Relaxed surfaces of Nb3Sn5Ru8Sr2Na (P4/mmm)

Miller indices refer to the conventional cell with roughly a = 4.5 Å, c = 19.0 Å. A slab's termination, or an adsorbate's site, needn't be the most stable one. Unless it was free, the lattice is the bulk crystal's, which may come from another functional.

A (001) slab (1 Na, 3 Nb, 8 Ru, 5 Sn and 2 Sr atoms), relaxed in r2SCAN+rVV10 with the first 10 atoms held:
19
Lattice="4.4626 0 0 0 4.4626 0 0 0 32.2883" pbc="T T F"
Ru 2.231 0 12.781
Ru 0 2.231 12.781
Sn 0 0 14.234
Nb 2.231 2.231 14.204
Ru 2.231 0 15.905
Ru 0 2.231 15.905
Nb 0 0 17.459
Sn 2.231 2.231 17.459
Ru 2.231 0 19.012
Ru 0 2.231 19.012
Na 2.231 2.231 7.728
Sr 0 0 10.332
Sn 2.231 2.231 11.167
Sn 0 0 20.685
Nb 2.231 2.231 20.726
Ru 2.231 0 22.134
Ru 0 2.231 22.134
Sn 2.231 2.231 23.783
Sr 0 0 24.605

A (101) slab (3 Na, 9 Nb, 24 Ru, 15 Sn and 6 Sr atoms), relaxed in r2SCAN+rVV10 with the first 25 atoms held:
57
Lattice="4.4626 0 0 0 20.0209 0 0 0 29.272" pbc="T T F"
Sn 0 1.154 12.001
Sn 2.231 11.381 12.05
Ru 2.231 2.57 12.325
Ru 0 12.974 12.415
Nb 2.231 14.361 12.732
Sr 0 4.961 12.871
Ru 0 16.019 13.111
Sn 2.231 17.534 13.457
Ru 0 19.049 13.804
Sr 0 10.086 14.043
Nb 2.231 0.686 14.183
Ru 0 2.073 14.5
Ru 2.231 12.477 14.59
Sn 2.231 3.667 14.864
Sn 0 13.894 14.914
Ru 2.231 15.522 15.286
Na 2.231 7.026 15.632
Nb 0 17.037 15.632
Ru 2.231 18.551 15.979
Sn 0 0.159 16.351
Sn 2.231 10.386 16.401
Ru 2.231 1.576 16.675
Ru 0 11.98 16.765
Nb 2.231 13.367 17.082
Sr 0 3.966 17.222
Sn 2.231 13.024 7.388
Ru 0 14.211 8.155
Nb 2.231 15.668 8.479
Sn 2.231 18.699 8.793
Ru 0 17.113 8.952
Sr 0 11.404 9.488
Ru 0 0.011 9.608
Nb 2.231 1.575 9.838
Ru 0 3.026 10.238
Sn 2.231 4.475 10.232
Ru 2.231 13.585 10.213
Sn 0 14.954 10.634
Ru 2.231 16.578 10.93
Na 2.231 7.895 11.113
Nb 0 18.089 11.246
Ru 2.231 19.58 11.615
Ru 0 15.014 17.447
Sn 2.231 16.517 17.756
Ru 0 18.01 18.137
Nb 2.231 19.614 18.537
Sr 0 9.54 18.815
Ru 2.231 11.72 18.802
Ru 0 0.973 18.896
Sn 2.231 2.548 19.306
Ru 2.231 14.522 19.475
Sn 0 12.971 19.555
Nb 0 16.004 19.89
Na 2.231 5.754 20.065
Ru 2.231 17.523 20.17
Ru 2.231 0.283 20.837
Sn 0 18.846 20.951
Sr 0 2.105 21.826

A (100) slab (3 Na, 9 Nb, 24 Ru, 15 Sn and 6 Sr atoms), relaxed in r2SCAN+rVV10 with the first 19 atoms held:
57
Lattice="4.4626 0 0 0 19.5172 0 0 0 26.5565" pbc="T T F"
Sn 2.231 0 12.163
Ru 0 1.554 12.163
Nb 2.231 3.255 12.163
Ru 0 4.678 12.163
Sn 2.231 6.312 12.163
Na 2.231 9.759 12.163
Sn 2.231 13.205 12.163
Ru 0 14.84 12.163
Nb 2.231 16.262 12.163
Ru 0 17.963 12.163
Nb 0 0 14.394
Ru 2.231 1.554 14.394
Sn 0 3.224 14.394
Ru 2.231 4.678 14.394
Sr 0 7.13 14.394
Sr 0 12.387 14.394
Ru 2.231 14.84 14.394
Sn 0 16.293 14.394
Ru 2.231 17.963 14.394
Na 2.231 9.759 7.234
Sn 2.231 0 7.373
Sn 2.231 5.934 7.368
Sn 2.231 13.583 7.368
Nb 2.231 3.051 7.731
Nb 2.231 16.466 7.731
Ru 0 4.534 7.777
Ru 0 14.984 7.777
Ru 0 1.503 7.871
Ru 0 18.015 7.871
Sr 0 7.021 9.744
Sr 0 12.496 9.744
Nb 0 0 9.883
Ru 2.231 1.539 9.916
Ru 2.231 4.617 9.892
Ru 2.231 14.9 9.892
Ru 2.231 17.978 9.916
Sn 0 3.182 9.99
Sn 0 16.335 9.99
Sn 2.231 0 16.579
Ru 0 1.535 16.618
Nb 2.231 3.193 16.647
Nb 2.231 16.324 16.647
Ru 0 17.982 16.618
Ru 0 4.619 16.687
Sn 2.231 6.251 16.725
Sn 2.231 13.266 16.725
Ru 0 14.898 16.687
Na 2.231 9.759 16.978
Ru 2.231 1.536 18.709
Ru 2.231 4.393 18.73
Ru 2.231 15.124 18.73
Ru 2.231 17.981 18.709
Nb 0 0 18.776
Sn 0 3.004 19.169
Sn 0 16.513 19.169
Sr 0 6.417 19.279
Sr 0 13.101 19.279

A (001) slab (2 Na, 6 Nb, 16 Ru, 10 Sn and 4 Sr atoms), relaxed in r2SCAN+rVV10:
38
Lattice="4.4626 0 0 0 8.9252 0 0 0 34.9172" pbc="T T F"
Na 2.231 2.231 7.804
Sr 0 4.5 10.335
Sr 0 8.888 10.335
Sn 2.231 6.694 11.149
Sn 2.231 2.231 11.171
Ru 2.231 0.008 12.778
Ru 0 2.231 12.776
Ru 2.231 4.455 12.778
Ru 0 6.694 12.791
Nb 2.231 2.231 14.211
Sn 0 4.464 14.234
Nb 2.231 6.694 14.205
Sn 0 8.924 14.234
Ru 2.231 -0.001 15.903
Ru 0 2.231 15.899
Ru 2.231 4.463 15.903
Ru 0 6.694 15.91
Nb 0 0 17.459
Sn 2.231 2.231 17.458
Nb 0 4.463 17.459
Sn 2.231 6.694 17.46
Ru 2.231 0.001 19.014
Ru 0 2.231 19.008
Ru 2.231 4.462 19.014
Ru 0 6.694 19.018
Sn 0 0.001 20.683
Nb 2.231 2.231 20.712
Sn 0 4.461 20.683
Nb 2.231 6.694 20.706
Ru 0 2.231 22.126
Ru 2.231 4.47 22.139
Ru 0 6.694 22.141
Ru 2.231 8.918 22.139
Sn 2.231 6.694 23.746
Sn 2.231 2.231 23.768
Sr 0 0.037 24.582
Sr 0 4.426 24.582
Na 2.231 6.694 27.113

A (201) slab (5 Na, 15 Nb, 40 Ru, 25 Sn and 10 Sr atoms), relaxed in r2SCAN+rVV10 with the first 34 atoms held:
95
Lattice="4.4626 0 0 0 39.2886 0 0 0 26.1857" pbc="T T F"
Ru 0 0.783 11.202
Ru 2.231 20.428 11.202
Nb 2.231 2.473 11.395
Sn 0 22.087 11.392
Ru 0 3.887 11.557
Ru 2.231 23.531 11.557
Sn 2.231 5.511 11.742
Sr 0 25.968 11.835
Na 2.231 8.935 12.134
Sr 0 31.191 12.432
Sn 2.231 12.359 12.525
Ru 0 13.983 12.711
Ru 2.231 33.628 12.711
Nb 2.231 15.397 12.872
Sn 0 35.072 12.876
Ru 0 17.087 13.066
Ru 2.231 36.731 13.066
Sn 2.231 18.631 13.242
Nb 0 38.275 13.242
Ru 2.231 0.53 13.419
Ru 0 20.174 13.419
Sn 0 2.19 13.608
Nb 2.231 21.864 13.612
Ru 2.231 3.633 13.773
Ru 0 23.278 13.773
Sn 2.231 24.902 13.959
Sr 0 6.07 14.052
Na 2.231 28.326 14.351
Sr 0 11.293 14.649
Sn 2.231 31.75 14.742
Ru 2.231 13.73 14.928
Ru 0 33.374 14.928
Sn 0 15.174 15.093
Nb 2.231 34.788 15.089
Na 2.231 10.099 7.283
Sr 0 32.523 7.662
Sn 2.231 13.346 7.788
Sn 0 35.875 8.161
Ru 0 14.677 8.362
Ru 2.231 34.442 8.441
Nb 2.231 16.155 8.495
Sn 2.231 19.227 8.494
Ru 0 17.67 8.812
Ru 2.231 37.277 8.785
Sn 0 2.589 8.894
Nb 0 38.82 8.892
Ru 2.231 1.054 9.139
Ru 0 20.662 9.145
Nb 2.231 22.233 9.206
Sr 0 6.085 9.261
Sn 2.231 25.164 9.256
Ru 0 23.729 9.417
Ru 2.231 3.92 9.509
Na 2.231 28.794 9.645
Sr 0 11.997 10.051
Sn 2.231 32.356 10.209
Ru 0 33.963 10.446
Ru 2.231 14.327 10.457
Sn 0 15.738 10.726
Nb 2.231 35.385 10.651
Ru 2.231 17.376 10.837
Ru 0 37.021 10.854
Nb 0 18.912 10.986
Sn 2.231 38.55 11.075
Ru 2.231 16.803 15.298
Ru 0 36.464 15.271
Sn 2.231 37.998 15.407
Nb 0 18.331 15.495
Ru 0 0.237 15.628
Ru 2.231 19.865 15.648
Nb 2.231 1.877 15.835
Sn 0 21.512 15.76
Ru 0 3.295 16.041
Ru 2.231 22.918 16.028
Sn 2.231 4.903 16.274
Sr 0 25.197 16.492
Na 2.231 8.469 16.851
Ru 2.231 33.343 16.985
Ru 0 13.516 17.059
Sn 2.231 12.078 17.222
Nb 2.231 15.006 17.286
Ru 0 16.581 17.343
Sr 0 31.259 17.251
Ru 2.231 36.209 17.339
Sn 0 34.681 17.595
Nb 0 37.729 17.585
Ru 0 19.559 17.671
Ru 2.231 39.27 17.697
Ru 2.231 2.817 18.045
Sn 2.231 18 18
Nb 2.231 21.05 17.981
Ru 0 22.535 18.141
Sn 0 1.384 18.323
Sr 0 4.737 18.823
Sn 2.231 23.81 18.754

A (201) slab (5 Na, 15 Nb, 40 Ru, 25 Sn and 10 Sr atoms), relaxed in r2SCAN+rVV10 with the first 39 atoms held:
95
Lattice="4.4626 0 0 0 39.2886 0 0 0 28.0111" pbc="T T F"
Na 2.231 8.935 11.742
Sr 0 31.191 12.041
Sn 2.231 12.359 12.134
Ru 0 13.983 12.319
Ru 2.231 33.628 12.319
Nb 2.231 15.397 12.481
Sn 0 35.072 12.484
Ru 0 17.087 12.674
Ru 2.231 36.731 12.674
Sn 2.231 18.631 12.851
Nb 0 38.275 12.851
Ru 2.231 0.53 13.027
Ru 0 20.174 13.027
Sn 0 2.19 13.217
Nb 2.231 21.864 13.22
Ru 2.231 3.633 13.382
Ru 0 23.278 13.382
Sn 2.231 24.902 13.568
Sr 0 6.07 13.661
Na 2.231 28.326 13.959
Sr 0 11.293 14.258
Sn 2.231 31.75 14.351
Ru 2.231 13.73 14.536
Ru 0 33.374 14.536
Sn 0 15.174 14.701
Nb 2.231 34.788 14.698
Ru 2.231 16.833 14.891
Ru 0 36.478 14.891
Nb 0 18.377 15.068
Sn 2.231 38.021 15.068
Ru 0 0.277 15.244
Ru 2.231 19.921 15.244
Nb 2.231 1.966 15.437
Sn 0 21.58 15.434
Ru 0 3.38 15.599
Ru 2.231 23.024 15.599
Sn 2.231 5.004 15.785
Sr 0 25.461 15.877
Na 2.231 8.428 16.176
Sn 2.231 13.443 7.324
Ru 0 14.71 7.949
Nb 2.231 16.195 8.107
Sn 2.231 19.231 8.087
Ru 0 17.679 8.418
Ru 0 20.644 8.766
Nb 2.231 22.201 8.799
Sn 2.231 25.102 8.773
Ru 0 23.665 9.02
Na 2.231 28.921 9.157
Sr 0 12.078 9.59
Sn 2.231 32.581 9.723
Ru 2.231 14.331 10.064
Ru 0 33.948 10.192
Sn 0 15.737 10.328
Nb 2.231 35.464 10.342
Sn 2.231 38.564 10.334
Ru 2.231 17.381 10.446
Nb 0 18.914 10.593
Ru 0 37.012 10.642
Ru 2.231 20.433 10.8
Ru 0 0.721 10.984
Nb 2.231 2.29 11.043
Sn 2.231 5.237 11.088
Sn 0 22.055 11.055
Ru 2.231 23.491 11.124
Ru 0 3.807 11.238
Sr 0 25.903 11.259
Ru 2.231 33.355 16.583
Sn 2.231 11.894 16.666
Ru 0 13.523 16.816
Sr 0 31.178 16.838
Nb 2.231 14.941 16.944
Ru 2.231 36.23 16.963
Ru 0 16.592 17.101
Sn 2.231 18.12 17.237
Sn 0 34.691 17.2
Nb 0 37.773 17.202
Ru 2.231 0.048 17.316
Ru 0 19.641 17.45
Ru 2.231 2.929 17.606
Nb 2.231 21.278 17.669
Sn 0 1.479 17.902
Ru 0 22.688 17.871
Sn 2.231 24.295 18.101
Sr 0 4.898 18.338
Na 2.231 27.562 18.494
Ru 2.231 13.506 18.873
Sr 0 11.429 19.171
Ru 2.231 16.347 19.179
Nb 0 17.864 19.421
Sn 0 14.835 19.468
Ru 2.231 19.397 19.528
Ru 2.231 22.228 19.882
Sn 0 20.798 20.158
Sr 0 24.151 20.656

A (203) slab (5 Na, 15 Nb, 40 Ru, 25 Sn and 10 Sr atoms), relaxed in r2SCAN+rVV10 with the first 57 atoms held:
95
Lattice="4.4626 0 0 0 41.2664 0 0 0 30.314" pbc="T T F"
Sn 2.231 10.319 11.921
Ru 2.231 18.484 12.363
Ru 0 39.117 12.363
Ru 0 11.865 12.452
Ru 2.231 32.499 12.452
Nb 2.231 13.211 12.913
Sn 0 20.064 12.904
Na 2.231 26.968 12.914
Sn 0 33.873 12.923
Nb 2.231 40.726 12.914
Ru 0 0.805 13.376
Ru 2.231 21.438 13.376
Ru 0 14.82 13.465
Ru 2.231 35.453 13.465
Sr 0 8.822 13.767
Sn 2.231 2.351 13.906
Sn 2.231 16.29 13.969
Sn 2.231 30.228 14.032
Nb 0 36.923 13.969
Sr 0 23.758 14.172
Ru 0 17.76 14.473
Ru 2.231 38.393 14.473
Ru 2.231 11.141 14.562
Ru 0 31.775 14.562
Na 2.231 5.611 15.024
Sn 0 12.516 15.034
Nb 2.231 19.369 15.025
Nb 2.231 33.12 15.024
Sn 0 39.973 15.015
Ru 2.231 0.081 15.487
Ru 0 20.714 15.487
Ru 2.231 14.096 15.576
Ru 0 34.729 15.576
Sr 0 28.731 15.877
Sn 2.231 22.261 16.017
Sn 2.231 8.871 16.142
Nb 0 15.566 16.08
Sn 2.231 36.199 16.08
Sr 0 2.401 16.282
Ru 2.231 17.036 16.584
Ru 0 37.669 16.584
Ru 0 10.418 16.673
Ru 2.231 31.051 16.673
Nb 2.231 11.763 17.134
Sn 0 18.616 17.126
Na 2.231 25.521 17.135
Sn 0 32.426 17.144
Nb 2.231 39.278 17.136
Ru 2.231 19.991 17.597
Ru 0 40.624 17.597
Ru 0 13.372 17.686
Ru 2.231 34.006 17.686
Sr 0 7.374 17.988
Sn 2.231 0.904 18.128
Sn 2.231 14.842 18.19
Nb 0 35.475 18.19
Sr 0 22.31 18.393
Sn 2.231 12.425 7.471
Ru 0 13.534 8.344
Nb 2.231 14.95 8.822
Sr 0 10.587 9.418
Ru 0 16.336 9.44
Sn 2.231 17.928 9.455
Sn 2.231 32.303 9.575
Ru 2.231 12.696 10.311
Ru 0 19.167 10.409
Ru 0 33.404 10.418
Nb 2.231 20.69 10.803
Sn 0 14.012 10.889
Nb 2.231 34.842 10.942
Ru 0 22.1 11.341
Ru 2.231 15.593 11.353
Sn 2.231 23.537 11.485
Sr 0 30.461 11.471
Ru 0 36.235 11.555
Sn 2.231 37.844 11.57
Nb 0 17.06 11.829
Ru 2.231 9.883 18.636
Ru 2.231 36.974 18.57
Ru 0 16.274 18.69
Na 2.231 3.941 19.222
Nb 2.231 17.821 19.251
Sn 0 38.247 19.439
Sn 0 11.068 19.494
Ru 2.231 39.734 19.46
Ru 2.231 12.644 19.64
Ru 0 19.164 19.749
Nb 0 14.068 20.22
Sn 2.231 20.672 20.307
Sr 0 0.199 20.594
Ru 2.231 15.559 20.679
Na 2.231 23.641 21.53
Sn 0 16.8 21.567
Ru 2.231 18.264 21.603
Sr 0 19.967 22.793

A (102) slab (3 Na, 9 Nb, 24 Ru, 15 Sn and 6 Sr atoms), relaxed in r2SCAN+rVV10 with the first 34 atoms held:
57
Lattice="4.4626 0 0 0 21.4611 0 0 0 31.1362" pbc="T T F"
Ru 0 21.075 12.27
Ru 0 10.712 12.438
Nb 0 15.893 12.354
Sn 2.231 1.101 12.95
Nb 2.231 12.006 13.03
Ru 2.231 17.306 13.001
Sr 0 7.554 13.448
Ru 0 13.552 13.737
Sn 0 18.826 13.695
Ru 2.231 20.147 14.3
Na 2.231 4.235 14.384
Sn 2.231 14.965 14.384
Ru 2.231 9.784 14.467
Ru 0 16.379 15.03
Sn 0 11.105 15.072
Sr 0 0.916 15.319
Nb 2.231 17.925 15.737
Sn 2.231 7.369 15.817
Ru 2.231 12.624 15.767
Ru 0 19.219 16.329
Nb 0 14.038 16.413
Ru 0 8.856 16.497
Sn 2.231 20.706 17.009
Nb 2.231 10.15 17.088
Ru 2.231 15.451 17.059
Sr 0 5.698 17.506
Ru 0 11.697 17.796
Sn 0 16.97 17.754
Na 2.231 2.379 18.442
Sn 2.231 13.11 18.442
Ru 2.231 18.291 18.358
Ru 2.231 7.928 18.526
Sn 0 9.25 19.13
Ru 0 14.523 19.088
Sn 2.231 11.809 7.511
Ru 0 12.812 8.508
Nb 2.231 14.173 9.122
Sr 0 9.776 9.242
Ru 0 15.479 9.901
Sn 2.231 17.069 10.078
Ru 2.231 11.776 10.373
Sn 0 13.001 11.087
Ru 0 18.183 11.139
Sn 2.231 9.284 11.692
Ru 2.231 14.523 11.713
Nb 2.231 19.716 11.692
Sr 0 20.386 19.419
Ru 2.231 10.769 19.638
Nb 2.231 15.967 19.795
Nb 0 12.136 20.385
Ru 0 17.24 20.436
Ru 2.231 13.553 20.987
Sn 2.231 18.663 21.171
Sn 0 14.689 22.006
Ru 2.231 16.133 22.188
Na 2.231 0.025 22.683
Sr 0 17.702 23.561

A (112) slab (4 Na, 12 Nb, 32 Ru, 20 Sn and 8 Sr atoms), relaxed in r2SCAN+rVV10 with the first 30 atoms held:
76
Lattice="6.3111 0 0 0 20.5122 0 0 0 27.4098" pbc="T T F"
Sr 3.156 10.816 11.573
Sn 0 1.126 11.757
Nb 3.156 1.155 11.766
Sn 0 11.593 11.825
Ru 1.578 16.607 11.788
Ru 4.733 16.607 11.788
Sn 3.156 4.064 12.707
Ru 1.578 19.563 12.744
Ru 4.733 19.563 12.744
Nb 0 14.503 12.766
Sn 3.156 14.532 12.775
Sr 0 4.842 12.958
Ru 1.578 2.023 13.705
Ru 4.733 2.023 13.705
Na 3.156 7.343 13.767
Ru 1.578 12.663 13.829
Ru 4.733 12.663 13.829
Sn 0 17.6 13.767
Nb 3.156 17.6 13.767
Sr 0 9.845 14.576
Nb 0 0.184 14.768
Sn 3.156 0.155 14.759
Sn 3.156 10.623 14.827
Ru 1.578 15.636 14.79
Ru 4.733 15.636 14.79
Sn 0 3.093 15.709
Ru 1.578 18.593 15.746
Ru 4.733 18.593 15.746
Nb 3.156 13.532 15.768
Sn 0 13.561 15.777
Sn 0.003 19.556 7.595
Ru 4.988 3.654 7.843
Na 3.16 9.503 7.923
Ru 1.678 14.866 7.998
Ru 4.636 14.871 7.997
Nb 3.17 19.492 7.954
Sr 0.002 12.224 8.417
Sn 3.073 2.061 8.607
Nb 6.276 2.029 8.704
Sn 3.158 12.714 8.752
Ru 1.603 17.689 8.814
Ru 4.726 17.698 8.823
Sr 3.197 5.59 9.637
Ru 4.734 0.042 9.741
Sn 0.05 4.951 9.682
Nb 3.158 15.584 9.725
Ru 1.6 0.015 9.764
Sn 0.002 15.6 9.818
Na 0.022 8.3 10.373
Ru 4.713 2.961 10.644
Ru 1.564 2.95 10.671
Nb 0.009 18.585 10.712
Ru 1.567 13.642 10.799
Ru 4.747 13.644 10.8
Sn 3.16 18.567 10.813
Sr 3.151 3.833 15.999
Ru 1.571 1.025 16.743
Ru 4.731 1.056 16.692
Sn 3.143 16.541 16.788
Nb 6.295 16.621 16.842
Na 6.302 6.498 16.901
Ru 1.556 11.688 16.877
Ru 4.749 11.684 16.879
Ru 4.759 14.549 17.718
Ru 1.513 14.572 17.728
Nb 3.197 19.545 17.783
Sn 6.223 19.713 17.837
Sn 0.001 9.743 17.915
Sr 3.157 9.226 18.003
Ru 1.498 17.626 18.509
Ru 4.771 17.609 18.535
Sn 3.204 1.892 18.75
Nb 6.306 12.773 18.657
Sn 3.138 12.707 18.898
Sr 0.047 2.426 19.088
Ru 1.822 20.284 19.497

A (113) slab (4 Na, 12 Nb, 32 Ru, 20 Sn and 8 Sr atoms), relaxed in r2SCAN+rVV10 with the first 32 atoms held:
76
Lattice="6.3111 0 0 3.1555 21.6919 0 0 0 28.0002" pbc="T T F"
Ru 4.733 21.081 11.783
Ru 7.889 21.081 11.783
Ru 4.733 14.097 11.902
Ru 7.889 14.097 11.902
Na 6.311 4.649 12.581
Nb 3.156 11.878 12.58
Sn 6.311 11.905 12.593
Sn 3.156 19.084 12.568
Nb 6.311 19.112 12.581
Ru 4.733 16.893 13.259
Ru 7.889 16.893 13.259
Ru 1.578 9.909 13.378
Ru 4.733 9.909 13.378
Sr 3.156 7.014 13.728
Sn 3.156 0.171 13.916
Sn 3.156 14.806 14
Nb 6.311 14.806 14
Sn 6.311 7.75 14.085
Sr 6.311 0.907 14.272
Ru 4.733 19.703 14.622
Ru 7.889 19.703 14.622
Ru 4.733 12.72 14.742
Ru 7.889 12.72 14.742
Na 3.156 3.272 15.42
Sn 3.156 10.528 15.432
Nb 6.311 10.501 15.419
Nb 3.156 17.735 15.421
Sn 6.311 17.707 15.407
Ru 4.733 15.516 16.098
Ru 7.889 15.516 16.098
Ru 1.578 8.532 16.218
Ru 4.733 8.532 16.218
Sr 3.156 10.352 7.899
Ru 4.804 13.016 7.886
Ru 7.818 13.016 7.886
Sn 3.156 17.689 8.156
Sn 6.311 10.816 8.297
Nb 6.311 17.594 8.514
Ru 4.757 15.671 9.113
Ru 7.865 15.671 9.113
Sn 6.311 20.531 9.6
Nb 6.311 13.441 9.709
Sn 3.156 13.442 9.808
Nb 3.156 20.48 9.802
Na 3.156 6.144 9.915
Ru 4.717 18.356 10.441
Ru 7.905 18.356 10.441
Ru 4.716 11.36 10.492
Ru 7.906 11.36 10.492
Sr 6.311 8.547 10.844
Sn 6.311 1.473 10.946
Sr 3.156 2.067 11.058
Nb 3.156 16.22 11.116
Sn 3.156 9.206 11.191
Sn 6.311 16.208 11.209
Sn 6.311 13.343 16.85
Sn 3.156 20.425 16.792
Nb 3.156 13.401 16.927
Sr 6.311 5.865 16.95
Sn 3.156 6.469 16.986
Sr 6.311 21.123 17.147
Ru 4.682 11.257 17.506
Ru 7.94 11.257 17.506
Ru 4.732 18.31 17.487
Ru 7.89 18.31 17.487
Na 6.311 1.811 18.08
Nb 3.156 9.338 18.15
Sn 3.156 16.283 18.192
Nb 6.311 16.171 18.287
Sn 6.311 9.25 18.372
Ru 4.682 14.141 18.731
Ru 7.94 14.141 18.731
Sn 6.311 18.902 19.677
Ru 4.815 16.741 20.115
Ru 7.807 16.741 20.115
Sr 3.156 19.37 20.061

A (112) slab (4 Na, 12 Nb, 32 Ru, 20 Sn and 8 Sr atoms), relaxed in r2SCAN+rVV10 with the first 25 atoms held:
76
Lattice="6.3111 0 0 0 20.5122 0 0 0 26.6631" pbc="T T F"
Sr 3.156 10.816 11.573
Sn 0 1.126 11.757
Nb 3.156 1.155 11.766
Sn 0 11.593 11.825
Ru 1.578 16.607 11.788
Ru 4.733 16.607 11.788
Sn 3.156 4.064 12.707
Ru 1.578 19.563 12.744
Ru 4.733 19.563 12.744
Nb 0 14.503 12.766
Sn 3.156 14.532 12.775
Sr 0 4.842 12.958
Ru 1.578 2.023 13.705
Ru 4.733 2.023 13.705
Na 3.156 7.343 13.767
Ru 1.578 12.663 13.829
Ru 4.733 12.663 13.829
Sn 0 17.6 13.767
Nb 3.156 17.6 13.767
Sr 0 9.845 14.576
Nb 0 0.184 14.768
Sn 3.156 0.155 14.759
Sn 3.156 10.623 14.827
Ru 1.578 15.636 14.79
Ru 4.733 15.636 14.79
Sn 0 19.54 7.595
Ru 1.506 3.793 7.936
Ru 4.805 3.793 7.936
Na 3.156 9.481 7.904
Nb 3.156 19.395 7.934
Ru 1.677 14.857 7.995
Ru 4.634 14.857 7.995
Sr 0 12.214 8.418
Sn 3.156 1.93 8.659
Nb 0 2.101 8.665
Sn 3.156 12.702 8.75
Ru 1.59 17.658 8.813
Ru 4.721 17.658 8.813
Sn 0 5.041 9.731
Nb 3.156 15.567 9.728
Ru 1.579 20.499 9.747
Ru 4.732 20.499 9.747
Sr 3.156 5.704 9.769
Sn 0 15.579 9.823
Na 0 8.36 10.416
Ru 1.598 2.962 10.681
Ru 4.713 2.962 10.681
Nb 0 18.577 10.712
Ru 1.568 13.636 10.801
Ru 4.743 13.636 10.801
Sn 3.156 18.56 10.81
Sn 0 13.578 15.719
Ru 1.597 18.628 15.745
Ru 4.714 18.628 15.745
Sn 0 3.054 15.757
Nb 3.156 13.573 15.826
Sr 3.156 3.83 16.018
Ru 1.59 1.025 16.732
Ru 4.721 1.025 16.732
Sn 3.156 16.538 16.803
Nb 0 16.625 16.805
Na 0 6.513 16.933
Ru 1.555 11.706 16.87
Ru 4.756 11.706 16.87
Ru 1.505 14.565 17.704
Ru 4.806 14.565 17.704
Nb 3.156 19.513 17.769
Sn 0 9.752 17.904
Sn 0 19.765 17.887
Sr 3.156 9.274 18.039
Ru 1.512 17.692 18.484
Ru 4.799 17.692 18.484
Nb 0 12.742 18.655
Sn 3.156 1.862 18.752
Sn 3.156 12.731 18.906
Sr 0 2.541 19.061
